Relaxed structures: Fm-3m RbCl(110) on Pn-3m SiC2N4(110)

2 cells of RbCl(110) on 1 of SiC2N4(110), with [001] along [001]; the film is strained by +1.3% and +1.3% in the plane and −1.0% along its normal. The learned potential PET-MAD placed the film on the substrate, for up to three pairs of terminations. DFT then relaxed up to 6 Å on each side of the interface, with the rest of the substrate held and the rest of the film rigid, and the same atoms of each slab alone.

The interface (16 C, 16 Cl, 32 N, 16 Rb and 8 Si atoms), relaxed in r2SCAN+rVV10:
88
Lattice="6.6394 0 0 0 9.3895 0 0 0 50.4" pbc="T T F"
N 1.834 4.974 7.073
C 1.459 5.056 8.189
N 1.134 5.14 9.414
N 4.663 1.501 10.296
C 5.068 2.673 10.411
N 5.458 6.465 10.434
N 5.552 3.739 10.482
Si 6.593 5.148 10.518
C 4.733 7.362 10.649
N 3.877 8.237 10.893
Si 3.689 0.442 11.047
N 2.428 1.003 11.948
N 0.524 5.235 12.108
C 1.696 0.453 12.772
C 1.457 4.982 12.834
N 0.966 0 13.58
N 2.354 4.695 13.58
Si 0 0 14.946
N 5.674 1.366 14.946
C 4.98 2.347 14.946
N 4.286 3.329 14.946
Si 3.32 4.695 14.946
N 4.286 6.061 14.946
C 4.98 7.042 14.946
N 5.674 8.024 14.946
N 0.966 0 16.312
N 2.354 4.695 16.312
C 1.66 0 17.293
C 1.66 4.695 17.293
N 2.354 0 18.275
N 0.966 4.695 18.275
Si 3.32 0 19.641
N 4.286 1.366 19.641
C 4.98 2.347 19.641
N 5.674 3.329 19.641
Si 0 4.695 19.641
N 5.674 6.061 19.641
C 4.98 7.042 19.641
N 4.286 8.024 19.641
N 0.981 4.742 21.011
N 2.357 9.34 21.037
C 2.098 4.482 21.386
N 3.226 4.258 21.766
C 1.761 8.73 21.885
N 1.146 8.124 22.747
N 5.181 2.7 22.94
C 5.347 1.557 23.285
Si 3.875 3.774 23.26
N 5.452 0.384 23.603
C 5.106 6.187 24.013
N 5.706 7.225 24.026
Si 0.122 8.734 23.981
C 2.026 1.853 24.139
N 4.415 5.16 24.09
N 1.37 0.853 24.234
N 2.723 2.888 24.163
Rb 3.6 8.804 25.943
Cl 0.378 8.467 26.149
Cl 6.515 3.965 26.721
Rb 3.182 4.113 26.705
Cl 3.344 1.507 28.6
Cl 3.3 6.611 28.605
Rb 0.024 1.59 28.655
Rb 6.603 6.336 28.705
Rb 3.305 4.005 30.968
Cl 6.625 4.005 30.968
Rb 3.305 8.7 30.968
Cl 6.625 8.7 30.968
Cl 3.305 1.657 33.262
Rb 6.625 1.657 33.262
Cl 3.305 6.352 33.262
Rb 6.625 6.352 33.262
Rb 3.305 4.005 35.557
Cl 6.625 4.005 35.557
Rb 3.305 8.7 35.557
Cl 6.625 8.7 35.557
Cl 3.305 1.657 37.852
Rb 6.625 1.657 37.852
Cl 3.305 6.352 37.852
Rb 6.625 6.352 37.852
Rb 3.312 4.006 40.184
Cl 6.628 4.006 40.203
Rb 3.312 8.7 40.184
Cl 6.628 8.701 40.203
Cl 3.305 1.661 42.377
Rb 6.623 1.655 42.355
Cl 3.305 6.355 42.377
Rb 6.623 6.35 42.355

The strained slab of Fm-3m RbCl(110) alone (16 Cl and 16 Rb atoms), relaxed in r2SCAN+rVV10:
32
Lattice="6.6394 0 0 0 9.3895 0 0 0 30.24" pbc="T T F"
Cl 5.644 7.982 7.148
Rb 2.341 3.291 7.188
Cl 5.659 3.291 7.152
Rb 2.325 7.981 7.183
Cl 2.336 0.944 9.336
Rb 5.657 0.938 9.336
Cl 2.331 5.64 9.341
Rb 5.652 5.635 9.341
Rb 2.331 3.289 11.683
Cl 5.651 3.289 11.683
Rb 2.331 7.984 11.683
Cl 5.651 7.984 11.683
Cl 2.331 0.942 13.977
Rb 5.651 0.942 13.977
Cl 2.331 5.636 13.977
Rb 5.651 5.636 13.977
Rb 2.331 3.289 16.272
Cl 5.651 3.289 16.272
Rb 2.331 7.984 16.272
Cl 5.651 7.984 16.272
Cl 2.331 0.942 18.567
Rb 5.651 0.942 18.567
Cl 2.331 5.636 18.567
Rb 5.651 5.636 18.567
Rb 2.338 3.29 20.899
Cl 5.654 3.29 20.919
Rb 2.338 7.985 20.899
Cl 5.654 7.985 20.919
Cl 2.331 0.945 23.092
Rb 5.649 0.939 23.07
Cl 2.331 5.64 23.092
Rb 5.649 5.634 23.07
